Relaxed structures from a DFT study of an adatom of N on free-standing monolayer 1T-HfS2

They can include metastable forms and reference structures, such as a clean host or a free molecule. Learned potentials proposed many of the starting structures, and made any amorphous part.

A slab (Hf36NS72, charge -1), relaxed in r2SCAN+rVV10:
109
Lattice="21.7999 0 0 -10.8999 18.8793 0 0 0 19" pbc="T T F"
S 16.318 1.056 7.647
S 19.921 1.087 7.585
S 18.146 4.223 7.646
S 1.931 1.082 7.697
S 12.69 1.056 7.694
S 0.016 4.215 7.676
S 10.861 4.211 7.73
S 14.499 4.217 7.673
S 1.834 7.347 7.738
S -1.814 7.36 7.691
S 12.685 7.37 7.73
S 16.332 7.364 7.694
S -3.639 10.509 7.724
S 0.006 10.493 7.726
S -1.826 13.642 7.749
S 1.817 13.63 7.726
S 5.456 13.62 7.738
S 10.93 16.668 7.697
S -0.019 16.779 7.725
S 3.621 16.773 7.691
S 7.259 16.76 7.677
S 9.055 1.055 7.751
S 3.655 4.201 7.775
S 7.224 4.187 7.789
S 5.445 7.345 7.779
S 9.055 7.36 7.772
S 3.642 10.485 7.75
S 7.263 10.494 7.779
S 10.887 10.533 7.789
S 14.515 10.513 7.751
S 9.091 13.616 7.775
S -5.454 13.676 7.8
S -3.669 16.767 7.8
S 5.342 0.997 7.895
S 12.709 13.757 7.895
S -7.282 16.792 7.97
Hf -10.847 18.851 8.928
Hf 14.528 0.009 9.107
Hf 18.181 0.012 9.068
Hf 1.786 3.13 9.145
Hf 19.982 3.131 9.068
Hf 12.704 3.151 9.127
Hf 16.343 3.152 9.072
Hf -0.01 6.293 9.14
Hf 14.525 6.304 9.127
Hf 18.157 6.296 9.107
Hf -1.826 9.442 9.149
Hf 1.811 15.742 9.149
Hf 5.446 15.744 9.14
Hf 9.084 15.77 9.145
Hf 7.219 0.002 9.206
Hf 10.879 0.003 9.157
Hf 5.42 3.107 9.244
Hf 9.064 3.144 9.19
Hf 3.622 6.281 9.215
Hf 7.248 6.289 9.219
Hf 10.886 6.303 9.176
Hf 1.812 9.44 9.175
Hf 5.446 9.444 9.213
Hf -5.462 9.459 9.156
Hf 9.079 9.46 9.219
Hf 12.711 9.46 9.19
Hf -7.291 12.629 9.206
Hf -3.644 12.588 9.197
Hf -0.007 12.592 9.166
Hf 3.632 12.592 9.175
Hf 7.273 12.604 9.215
Hf 10.921 12.635 9.244
Hf -1.822 15.744 9.197
Hf -5.448 15.733 9.329
Hf -9.094 15.902 9.508
Hf -7.417 18.807 9.508
N -9.404 18.017 10.073
S -0.05 2.065 10.498
S 14.539 2.11 10.541
S 18.155 2.106 10.509
S -1.84 5.229 10.536
S 16.344 5.236 10.541
S 5.453 17.861 10.536
S 9.088 17.893 10.498
S 10.912 2.104 10.595
S 1.774 5.245 10.601
S 9.087 5.247 10.631
S 12.723 5.242 10.579
S -3.636 8.376 10.571
S -0.016 8.385 10.59
S 3.614 8.401 10.635
S 10.901 8.389 10.631
S 14.536 8.38 10.594
S -5.435 11.507 10.623
S -1.805 11.522 10.606
S 1.812 11.542 10.608
S 5.433 11.551 10.636
S 0.021 14.684 10.606
S 3.632 14.703 10.59
S 7.247 14.723 10.602
S -1.782 17.835 10.623
S 1.83 17.843 10.571
S 7.275 2.107 10.659
S 3.556 2.15 10.717
S 5.434 5.253 10.663
S 7.259 8.397 10.653
S 9.07 11.549 10.663
S 12.714 11.529 10.659
S -3.574 14.651 10.675
S 10.817 14.727 10.717
S -7.192 14.58 10.751
S -5.321 17.82 10.751
S -8.505 17.498 11.415

A slab (Hf36NS72, charge -1), relaxed in HSE06:
109
Lattice="21.8967 0 0 -10.9484 18.9631 0 0 0 19" pbc="T T F"
S 16.399 1.054 7.643
S 20.025 1.081 7.591
S 18.236 4.235 7.643
S 1.949 1.079 7.713
S 12.753 1.055 7.69
S 0.027 4.227 7.68
S 10.916 4.225 7.727
S 14.571 4.23 7.668
S -1.814 7.386 7.689
S 1.85 7.373 7.738
S 12.748 7.398 7.727
S 16.412 7.392 7.69
S 0.013 10.534 7.723
S 3.666 10.526 7.748
S -3.649 10.551 7.722
S -1.829 13.698 7.748
S 1.832 13.685 7.722
S 5.489 13.674 7.737
S 10.989 16.736 7.713
S -0.013 16.848 7.722
S 3.645 16.842 7.688
S 7.301 16.827 7.679
S 9.1 1.054 7.75
S 3.677 4.211 7.781
S 7.26 4.199 7.791
S 5.475 7.371 7.779
S 9.101 7.388 7.772
S 7.302 10.536 7.779
S 10.942 10.577 7.791
S 14.585 10.556 7.751
S -5.473 13.735 7.805
S 9.14 13.673 7.781
S -3.683 16.835 7.805
S 5.368 0.995 7.905
S 12.771 13.817 7.906
S -7.308 16.862 7.982
Hf -10.879 18.923 8.949
Hf 14.6 0.004 9.1
Hf 18.27 0.006 9.062
Hf 20.078 3.138 9.062
Hf 12.767 3.16 9.119
Hf 16.423 3.161 9.065
Hf -0.003 6.315 9.136
Hf 14.596 6.327 9.119
Hf 18.245 6.318 9.1
Hf -1.827 9.479 9.142
Hf 1.826 15.806 9.142
Hf 5.477 15.809 9.135
Hf 1.802 3.139 9.153
Hf 5.45 3.113 9.248
Hf 9.11 3.152 9.184
Hf 3.646 6.304 9.213
Hf 7.287 6.311 9.216
Hf 10.941 6.325 9.17
Hf -5.48 9.495 9.15
Hf 1.827 9.477 9.169
Hf 5.477 9.48 9.209
Hf 9.126 9.497 9.216
Hf 12.774 9.497 9.185
Hf -3.654 12.639 9.193
Hf -0.001 12.643 9.159
Hf 3.655 12.643 9.168
Hf -7.316 12.681 9.206
Hf 7.312 12.654 9.213
Hf 10.977 12.687 9.248
Hf -1.824 15.809 9.193
Hf 9.131 15.833 9.152
Hf -3.692 18.959 9.206
Hf -0.015 18.961 9.15
Hf -5.467 15.799 9.337
Hf -9.127 15.971 9.517
Hf -7.446 18.882 9.516
N -9.434 18.089 10.087
S -0.046 2.074 10.498
S 14.61 2.114 10.529
S 18.24 2.111 10.499
S -1.843 5.248 10.527
S 16.423 5.254 10.529
S 5.482 17.935 10.527
S 9.129 17.967 10.498
S 10.968 2.108 10.584
S 1.789 5.267 10.599
S 9.135 5.264 10.623
S 12.787 5.26 10.568
S -3.646 8.407 10.561
S -0.01 8.419 10.581
S 3.637 8.434 10.628
S 7.297 8.429 10.645
S 10.957 8.42 10.623
S 14.607 8.411 10.584
S -5.451 11.551 10.615
S -1.805 11.568 10.597
S 1.826 11.588 10.597
S 5.462 11.597 10.628
S 0.028 14.743 10.596
S 3.653 14.763 10.58
S 7.281 14.781 10.598
S -1.781 17.909 10.615
S 1.845 17.917 10.56
S 7.317 2.111 10.654
S 3.58 2.159 10.721
S 5.466 5.273 10.659
S 9.115 11.594 10.659
S 12.779 11.571 10.655
S -3.58 14.709 10.67
S 10.869 14.784 10.722
S -7.216 14.635 10.753
S -5.334 17.895 10.752
S -8.522 17.562 11.409

A slab (Hf36NS72, charge -2, net moment 1 μB), relaxed in r2SCAN+rVV10:
109
Lattice="21.7999 0 0 -10.8999 18.8793 0 0 0 19" pbc="T T F"
S 12.72 1.048 7.612
S 9.083 1.056 7.626
S 10.889 4.201 7.622
S 14.534 4.196 7.61
S -1.8 7.329 7.631
S 9.075 7.348 7.65
S 16.354 7.34 7.612
S 12.707 7.35 7.62
S -3.625 10.483 7.595
S 0.013 10.479 7.613
S 3.643 10.484 7.632
S 14.528 10.487 7.627
S -5.452 13.638 7.624
S -1.807 13.631 7.6
S 1.832 13.631 7.612
S -3.636 16.784 7.625
S 0.01 16.779 7.596
S 3.654 16.775 7.631
S 16.356 1.043 7.653
S 5.448 1.059 7.698
S 0.027 4.174 7.717
S 3.607 4.162 7.739
S 7.242 4.189 7.667
S 18.176 4.194 7.653
S 1.82 7.325 7.662
S 5.445 7.333 7.663
S 7.273 10.499 7.663
S 10.894 10.515 7.666
S 5.467 13.642 7.661
S 12.708 13.635 7.699
S 9.1 13.676 7.738
S -7.281 16.791 7.733
S 7.3 16.77 7.717
S 20.038 1.018 7.843
S 1.745 0.994 7.931
S 10.913 16.872 7.931
Hf 10.903 0 9.044
Hf 12.716 3.144 9.047
Hf 14.536 6.297 9.046
Hf -5.448 9.438 9.044
Hf -3.631 12.585 9.042
Hf 0.001 12.586 9.039
Hf -1.814 15.732 9.042
Hf 14.541 0.003 9.068
Hf 18.192 0.018 9.134
Hf 9.088 3.141 9.077
Hf 19.981 3.117 9.135
Hf 16.345 3.151 9.07
Hf -3.631 6.286 9.068
Hf -0.017 6.291 9.117
Hf 3.625 6.286 9.114
Hf 7.27 6.292 9.098
Hf 10.905 6.292 9.072
Hf -1.822 9.441 9.053
Hf 1.815 9.437 9.071
Hf 5.45 9.441 9.087
Hf 9.087 9.439 9.098
Hf 12.725 9.44 9.076
Hf -7.254 12.587 9.086
Hf 3.635 12.59 9.071
Hf 7.269 12.599 9.113
Hf -5.441 15.728 9.103
Hf 1.814 15.738 9.052
Hf 5.444 15.75 9.116
Hf -3.626 18.869 9.087
Hf 3.664 0.027 9.173
Hf 1.791 3.141 9.246
Hf 5.458 3.149 9.163
Hf 10.902 12.579 9.162
Hf 12.708 15.695 9.176
Hf 9.076 15.759 9.246
Hf -10.83 18.839 9.664
S 7.3 2.089 10.547
S 10.908 2.094 10.503
S 14.511 2.107 10.503
S 9.093 5.245 10.521
S 12.718 5.244 10.492
S -1.849 5.303 10.545
S 16.332 5.26 10.504
S -3.638 8.407 10.492
S -0.007 8.42 10.52
S 3.63 8.41 10.528
S 7.264 8.394 10.538
S 10.905 8.384 10.52
S 14.541 8.388 10.503
S -5.422 11.521 10.495
S -1.81 11.541 10.484
S 1.807 11.544 10.497
S 5.433 11.533 10.529
S 12.742 11.514 10.548
S -3.596 14.663 10.504
S 0.001 14.678 10.483
S 3.605 14.677 10.519
S -1.788 17.816 10.495
S 1.801 17.827 10.493
S 5.383 17.83 10.545
S 3.668 2.099 10.645
S 18.111 2.131 10.568
S 1.817 5.311 10.595
S 5.459 5.266 10.562
S 9.069 11.521 10.562
S -7.189 14.616 10.565
S 7.21 14.651 10.594
S 10.917 14.654 10.645
S -5.352 17.799 10.564
S -0.062 2.321 10.724
S 8.858 17.774 10.723
S -8.7 17.612 10.822
N -10.051 18.38 11.405

A slab (Hf36NS72, charge -2, net moment 1 μB), relaxed in r2SCAN+rVV10:
109
Lattice="21.7999 0 0 -10.8999 18.8793 0 0 0 19" pbc="T T F"
S 1.876 1.082 7.587
S 5.483 1.054 7.647
S 3.656 4.22 7.648
S 9.111 1.055 7.699
S 19.872 1.081 7.696
S -0.014 4.213 7.672
S 7.302 4.215 7.674
S 10.938 4.209 7.737
S -1.834 7.344 7.738
S 1.817 7.356 7.689
S 5.47 7.361 7.7
S 9.115 7.366 7.737
S -3.641 10.482 7.743
S -0.004 10.491 7.725
S 3.642 10.505 7.722
S -5.455 13.616 7.738
S -1.814 13.627 7.724
S 10.874 16.667 7.696
S -7.257 16.758 7.672
S -3.619 16.772 7.69
S 0.019 16.778 7.722
S 12.745 1.053 7.756
S 14.575 4.184 7.79
S 18.145 4.197 7.776
S 16.355 7.341 7.779
S 12.744 7.356 7.779
S 7.286 10.51 7.757
S 10.913 10.528 7.791
S 14.537 10.491 7.78
S 1.828 13.64 7.752
S 12.709 13.613 7.776
S 5.456 13.67 7.801
S 3.667 16.767 7.801
S 16.457 0.996 7.898
S 9.093 13.754 7.899
S 7.281 16.789 7.966
Hf 10.854 18.85 8.932
Hf 3.626 0.012 9.069
Hf 7.275 0.008 9.112
Hf -1.781 3.132 9.147
Hf 1.824 3.132 9.07
Hf 9.094 3.149 9.138
Hf 5.462 3.152 9.08
Hf 0.017 6.296 9.14
Hf 3.646 6.294 9.113
Hf 7.275 6.3 9.138
Hf -5.438 15.743 9.139
Hf -9.076 15.768 9.147
Hf 10.919 0 9.164
Hf 14.579 -0.002 9.213
Hf 12.733 3.141 9.198
Hf 16.38 3.106 9.248
Hf -3.618 6.282 9.213
Hf 10.912 6.299 9.188
Hf 14.553 6.288 9.224
Hf -5.44 9.443 9.214
Hf -1.806 9.44 9.174
Hf 1.828 9.44 9.153
Hf 5.462 9.455 9.165
Hf 9.088 9.456 9.199
Hf 12.723 9.457 9.225
Hf -7.267 12.602 9.214
Hf -3.626 12.591 9.174
Hf 0.01 12.59 9.168
Hf 3.644 12.583 9.203
Hf 7.29 12.626 9.214
Hf 10.882 12.63 9.248
Hf -1.809 15.739 9.153
Hf 1.82 15.741 9.202
Hf 5.444 15.728 9.329
Hf 9.096 15.899 9.503
Hf 7.418 18.806 9.503
N 9.408 18.016 10.071
S 0.054 2.064 10.501
S 3.648 2.104 10.518
S 1.843 5.228 10.54
S -9.084 17.891 10.501
S -5.449 17.859 10.54
S 7.264 2.107 10.552
S 10.892 2.102 10.61
S -1.771 5.245 10.604
S 5.458 5.235 10.554
S 9.082 5.241 10.59
S 12.717 5.246 10.641
S -3.609 8.399 10.638
S 0.019 8.384 10.6
S 3.64 8.374 10.58
S 7.267 8.38 10.611
S 10.903 8.388 10.641
S -1.807 11.54 10.61
S 1.809 11.521 10.615
S 5.44 11.508 10.63
S -5.429 11.551 10.638
S -7.241 14.721 10.604
S -3.627 14.701 10.599
S -0.016 14.682 10.614
S -1.826 17.842 10.579
S 1.787 17.835 10.63
S 14.53 2.105 10.667
S 18.248 2.147 10.721
S 16.371 5.251 10.666
S 14.547 8.396 10.662
S 9.089 11.529 10.669
S 12.735 11.55 10.666
S 3.579 14.651 10.684
S 10.985 14.729 10.722
S 7.196 14.584 10.753
S 5.328 17.819 10.753
S 8.511 17.5 11.413

A slab (Hf36NS72, net moment 1 μB), relaxed in r2SCAN+rVV10:
109
Lattice="21.7999 0 0 -10.8999 18.8793 0 0 0 19" pbc="T T F"
S 18.165 4.232 7.52
S 0.015 4.198 7.618
S 14.519 4.197 7.623
S -1.803 7.357 7.63
S 16.335 7.356 7.633
S 1.815 1.046 7.685
S 12.72 1.047 7.69
S 16.383 0.973 7.694
S 19.95 0.972 7.688
S 5.45 1.05 7.694
S 9.086 1.05 7.697
S 3.627 4.189 7.688
S 7.268 4.193 7.698
S 10.909 4.189 7.693
S 1.823 7.341 7.669
S 5.453 7.339 7.692
S 9.083 7.338 7.694
S 12.711 7.339 7.674
S -3.633 10.499 7.66
S 0.009 10.497 7.67
S 3.639 10.491 7.689
S 7.268 10.491 7.698
S 10.896 10.49 7.691
S 14.525 10.495 7.671
S -5.453 13.64 7.682
S -1.812 13.64 7.683
S 1.822 13.639 7.693
S 5.454 13.64 7.702
S 9.08 13.639 7.701
S 12.712 13.638 7.692
S -7.271 16.779 7.692
S -3.632 16.784 7.691
S 0.006 16.78 7.695
S 3.636 16.772 7.693
S 10.898 16.771 7.69
S 7.267 16.872 7.787
Hf 16.378 3.148 8.957
Hf 19.95 3.146 8.953
Hf -3.632 6.304 9.035
Hf 7.267 -0.001 9.129
Hf 14.543 -0.001 9.112
Hf 21.791 0 9.107
Hf 1.804 3.142 9.118
Hf 5.446 3.145 9.13
Hf 9.086 3.145 9.133
Hf 12.727 3.142 9.124
Hf -0.01 6.292 9.084
Hf 3.628 6.291 9.117
Hf 7.267 6.293 9.134
Hf 10.906 6.292 9.122
Hf 14.543 6.294 9.09
Hf -5.451 9.446 9.089
Hf -1.814 9.446 9.089
Hf 1.819 9.441 9.11
Hf 5.449 9.44 9.128
Hf 9.085 9.44 9.13
Hf 12.715 9.442 9.113
Hf -7.27 12.589 9.121
Hf -3.633 12.59 9.111
Hf 0.004 12.589 9.121
Hf 3.638 12.596 9.134
Hf 7.267 12.589 9.141
Hf 10.897 12.596 9.135
Hf -5.452 15.733 9.124
Hf -1.813 15.733 9.126
Hf 1.828 15.731 9.143
Hf 12.706 15.731 9.14
Hf 5.474 15.753 9.127
Hf 9.06 15.752 9.125
Hf -7.272 18.873 9.125
Hf 0.006 18.872 9.128
Hf 18.168 0.124 9.389
N 18.171 2.271 9.963
S -0.084 2.131 10.508
S 14.619 2.131 10.513
S -1.847 5.201 10.467
S 1.791 5.244 10.539
S 12.744 5.244 10.545
S 16.383 5.201 10.471
S -3.632 8.367 10.506
S -0.013 8.376 10.529
S 14.548 8.377 10.533
S -5.446 11.526 10.543
S -1.82 11.526 10.543
S 3.612 2.102 10.558
S 7.266 2.099 10.568
S 10.921 2.101 10.563
S 5.441 5.244 10.563
S 9.091 5.244 10.566
S 3.625 8.386 10.556
S 7.267 8.389 10.567
S 10.91 8.387 10.56
S 1.811 11.528 10.557
S 5.448 11.532 10.57
S 9.086 11.533 10.571
S 12.723 11.529 10.558
S -7.262 14.679 10.563
S -3.633 14.679 10.557
S -0.004 14.678 10.565
S 3.633 14.678 10.573
S 7.268 14.682 10.58
S 10.902 14.679 10.571
S -9.084 17.837 10.561
S -5.452 17.831 10.563
S -1.815 17.831 10.565
S 1.818 17.837 10.565
S 5.379 17.805 10.618
S 9.156 17.807 10.616
S 18.164 1.613 11.48

A slab (Hf36NS72, net moment 1 μB), relaxed in HSE06:
109
Lattice="21.8967 0 0 -10.9484 18.9631 0 0 0 19" pbc="T T F"
S 18.248 4.247 7.525
S 0.01 4.213 7.619
S 14.589 4.214 7.62
S -1.811 7.388 7.627
S 16.41 7.388 7.627
S 16.458 0.979 7.695
S 20.038 0.978 7.694
S 1.821 1.051 7.682
S 5.473 1.055 7.687
S 9.126 1.055 7.687
S 12.778 1.051 7.683
S 3.641 4.208 7.681
S 7.3 4.211 7.688
S 10.958 4.208 7.682
S 1.83 7.372 7.663
S 5.476 7.371 7.683
S 9.123 7.371 7.684
S 12.769 7.372 7.664
S -3.649 10.545 7.654
S 0.008 10.542 7.663
S 3.654 10.537 7.682
S 7.3 10.537 7.688
S 10.945 10.537 7.682
S 14.59 10.542 7.664
S -5.477 13.7 7.675
S -1.82 13.7 7.675
S 1.83 13.699 7.685
S 5.478 13.701 7.694
S 9.121 13.701 7.694
S 12.769 13.699 7.685
S 3.653 16.848 7.687
S 10.946 16.848 7.686
S -7.304 16.854 7.686
S -3.649 16.858 7.683
S 0.006 16.854 7.687
S 7.299 16.951 7.787
Hf 16.455 3.16 8.961
Hf 20.039 3.16 8.959
Hf -3.649 6.334 9.03
Hf 7.299 -0.001 9.116
Hf 14.608 -0.001 9.105
Hf 21.888 -0.001 9.105
Hf 1.813 3.156 9.109
Hf 5.471 3.159 9.118
Hf 9.127 3.159 9.119
Hf 12.785 3.156 9.11
Hf -0.009 6.321 9.075
Hf 3.645 6.319 9.107
Hf 7.299 6.321 9.12
Hf 10.954 6.32 9.108
Hf 14.607 6.321 9.076
Hf -5.476 9.488 9.08
Hf -1.822 9.488 9.08
Hf 1.828 9.484 9.101
Hf 5.473 9.482 9.115
Hf 9.125 9.482 9.116
Hf 12.771 9.484 9.101
Hf -7.302 12.645 9.11
Hf -3.649 12.646 9.1
Hf 0.005 12.645 9.11
Hf 7.299 12.645 9.128
Hf 3.654 12.652 9.123
Hf 10.945 12.653 9.123
Hf -5.477 15.803 9.114
Hf -1.821 15.803 9.114
Hf 1.836 15.801 9.131
Hf 5.498 15.823 9.118
Hf 9.1 15.823 9.118
Hf 12.763 15.801 9.131
Hf -7.304 18.957 9.116
Hf 0.006 18.956 9.116
Hf 18.248 0.124 9.387
N 18.248 2.269 9.968
S -0.08 2.14 10.502
S 3.63 2.112 10.545
S 10.968 2.111 10.546
S 14.679 2.14 10.503
S -1.854 5.228 10.461
S 16.454 5.229 10.461
S 1.8 5.268 10.527
S 5.467 5.267 10.547
S 9.132 5.267 10.548
S 12.799 5.268 10.528
S -3.649 8.407 10.495
S -0.013 8.414 10.517
S 3.641 8.423 10.542
S 7.299 8.426 10.55
S 10.957 8.424 10.542
S 14.612 8.415 10.517
S -5.47 11.578 10.53
S -1.828 11.577 10.529
S 1.82 11.579 10.543
S 12.779 11.58 10.543
S -7.294 14.744 10.55
S -3.649 14.744 10.542
S -0.004 14.743 10.55
S -5.475 17.91 10.549
S -1.824 17.91 10.549
S 7.299 2.108 10.551
S 5.473 11.583 10.554
S 9.126 11.583 10.554
S 3.648 14.743 10.558
S 7.3 14.745 10.566
S 10.951 14.743 10.558
S -9.122 17.915 10.551
S 1.824 17.915 10.551
S 5.4 17.882 10.609
S 9.199 17.883 10.609
S 18.245 1.608 11.475

A slab (Hf36NS72, charge +2, net moment 1 μB), relaxed in HSE06:
109
Lattice="21.8967 0 0 -10.9484 18.9631 0 0 0 19" pbc="T T F"
S 1.999 1.109 7.833
S 19.897 1.109 7.834
S -0.001 4.279 7.907
S 10.948 16.837 7.945
S 3.744 4.246 8.025
S 18.152 4.246 8.027
S -1.858 7.421 8.015
S 1.857 7.421 8.014
S 9.112 13.595 7.991
S 12.785 13.595 7.992
S 5.55 1.071 8.117
S 16.347 1.071 8.119
S 5.521 7.377 8.094
S 16.376 7.377 8.096
S 7.307 10.511 8.093
S 10.949 10.451 8.073
S 14.59 10.51 8.095
S -3.668 10.562 8.088
S 0 10.582 8.077
S 3.668 10.562 8.086
S -5.476 13.706 8.097
S -1.825 13.735 8.136
S 1.825 13.735 8.136
S 5.476 13.707 8.097
S -7.322 16.885 8.084
S 7.322 16.885 8.085
S 9.126 1.051 8.248
S 12.771 1.051 8.248
S 7.334 4.191 8.184
S 10.949 4.18 8.233
S 14.564 4.192 8.186
S 9.137 7.328 8.152
S 12.76 7.328 8.153
S -3.64 16.895 8.182
S 0 16.89 8.214
S 3.64 16.895 8.183
Hf 0 0.232 8.883
Hf -1.844 3.261 9.337
Hf 1.844 3.261 9.336
Hf 9.131 15.647 9.326
Hf 12.765 15.647 9.327
Hf 3.764 0.079 9.409
Hf 18.133 0.078 9.411
Hf 0 6.379 9.381
Hf -3.655 6.36 9.47
Hf 3.655 6.36 9.468
Hf -5.468 9.476 9.527
Hf -1.824 9.51 9.488
Hf 1.824 9.51 9.487
Hf 5.468 9.476 9.525
Hf 10.948 12.539 9.468
Hf -3.645 12.65 9.538
Hf 3.645 12.65 9.536
Hf 7.274 12.59 9.519
Hf 14.623 12.59 9.52
Hf -5.483 15.792 9.528
Hf 5.482 15.792 9.528
Hf 5.492 3.213 9.594
Hf 16.405 3.213 9.596
Hf 7.308 6.326 9.59
Hf 10.948 6.305 9.633
Hf 14.589 6.326 9.592
Hf 9.119 9.445 9.55
Hf 12.777 9.445 9.551
Hf 0 12.654 9.555
Hf -1.827 15.797 9.609
Hf 1.827 15.797 9.609
Hf 10.948 0.001 9.683
Hf 9.128 3.163 9.685
Hf 12.769 3.163 9.686
Hf -3.614 18.957 9.677
Hf 3.614 18.957 9.678
S 0 2.079 10.617
N 10.947 18.133 10.667
S -1.793 5.26 10.834
S 1.793 5.26 10.833
S 10.948 14.698 10.804
S 3.549 2.097 10.869
S 18.348 2.097 10.87
S -3.631 8.427 10.933
S 0 8.412 10.888
S 3.632 8.427 10.932
S 9.133 11.586 10.94
S 12.763 11.587 10.94
S -7.379 14.765 10.898
S 7.379 14.764 10.897
S 5.422 5.291 10.987
S 16.475 5.291 10.989
S 7.284 8.44 10.991
S 10.948 8.445 11.01
S 14.612 8.44 10.993
S -5.484 11.592 10.967
S -1.832 11.582 10.963
S 1.832 11.582 10.962
S 5.484 11.591 10.965
S -3.699 14.748 10.994
S 0 14.735 11.027
S 3.699 14.748 10.994
S -5.598 17.923 10.977
S 5.597 17.922 10.978
S 7.247 2.118 11.07
S 10.948 2.106 11.118
S 14.649 2.117 11.072
S 9.105 5.29 11.07
S 12.791 5.29 11.071
S -1.845 17.888 11.097
S 1.844 17.888 11.097
S -9.422 17.68 11.167
S 9.418 17.68 11.167

A slab (Hf36NS72, charge +2, net moment 1 μB), relaxed in HSE06:
109
Lattice="21.8967 0 0 -10.9484 18.9631 0 0 0 19" pbc="T T F"
S 16.37 1.012 7.647
S 20.191 1.09 7.602
S 7.252 16.79 7.624
S 12.592 1.126 7.692
S 14.544 4.222 7.741
S 18.254 4.237 7.685
S 16.422 7.393 7.75
S 9.141 13.629 7.68
S 10.992 16.88 7.715
S 0.061 4.223 7.791
S 10.895 4.211 7.843
S 9.099 7.341 7.838
S -1.791 7.396 7.787
S 12.745 7.368 7.788
S 7.294 10.475 7.798
S 10.945 10.512 7.781
S 14.606 10.54 7.786
S -3.626 10.558 7.813
S 5.475 13.634 7.787
S -5.449 13.716 7.835
S 12.795 13.69 7.775
S 1.818 1.034 7.871
S 5.455 1.053 7.917
S 9.084 1.056 7.902
S 3.649 4.192 7.901
S 7.272 4.195 7.908
S 5.466 7.349 7.878
S 1.854 7.378 7.855
S 3.658 10.541 7.87
S 0.032 10.559 7.854
S -1.797 13.714 7.865
S 1.859 13.718 7.881
S -7.279 16.882 7.854
S -3.642 16.874 7.896
S 0.009 16.868 7.89
S 3.745 16.879 7.894
Hf 18.35 0.055 8.805
Hf 14.349 0.163 8.938
Hf 9.166 15.728 8.965
Hf -1.816 3.21 9.12
Hf 16.422 3.188 9.088
Hf -3.643 6.344 9.159
Hf 0.007 6.332 9.244
Hf 14.61 6.341 9.172
Hf -5.461 9.491 9.214
Hf -1.815 9.492 9.246
Hf 9.134 9.455 9.243
Hf 12.79 9.473 9.21
Hf -7.277 12.635 9.225
Hf 7.331 12.552 9.195
Hf 10.986 12.606 9.192
Hf 5.561 15.65 9.158
Hf -9.104 15.777 9.204
Hf 10.934 18.937 9.232
Hf 10.85 -0.001 9.336
Hf 1.819 3.153 9.309
Hf 9.093 3.169 9.345
Hf 12.722 3.255 9.255
Hf 3.643 6.309 9.325
Hf 7.286 6.31 9.324
Hf 10.928 6.342 9.263
Hf 5.472 9.449 9.296
Hf 1.825 9.472 9.293
Hf -3.638 12.642 9.275
Hf 3.641 12.606 9.322
Hf 0.011 12.651 9.3
Hf -5.469 15.795 9.296
Hf -1.822 15.791 9.309
Hf 1.847 15.815 9.303
Hf -7.315 18.955 9.333
Hf 7.257 -0.001 9.35
Hf 5.457 3.158 9.364
N 9.013 17.926 10.036
S 18.255 2.014 10.431
S 14.63 2.046 10.527
S -0.105 2.055 10.642
S -1.858 5.232 10.609
S 16.434 5.219 10.573
S -3.654 8.4 10.639
S 14.609 8.413 10.635
S 9.151 11.592 10.642
S 12.769 11.59 10.646
S 7.419 14.721 10.554
S 10.872 14.785 10.564
S 1.926 18.01 10.624
S 10.976 2.127 10.72
S 1.783 5.257 10.725
S 9.139 5.287 10.742
S 12.806 5.286 10.672
S -0.012 8.417 10.697
S 3.651 8.431 10.738
S 7.32 8.441 10.718
S 10.969 8.439 10.678
S -5.479 11.575 10.673
S -1.816 11.582 10.706
S 1.841 11.593 10.742
S 5.531 11.598 10.694
S -7.336 14.736 10.679
S -3.648 14.738 10.729
S 0.043 14.771 10.737
S 3.753 14.797 10.688
S -9.223 17.874 10.689
S 3.604 2.092 10.768
S 7.29 2.104 10.786
S 5.464 5.274 10.771
S -5.505 17.888 10.765
S -1.825 17.902 10.774
S 6.172 17.817 10.889
S 8.179 17.797 11.398
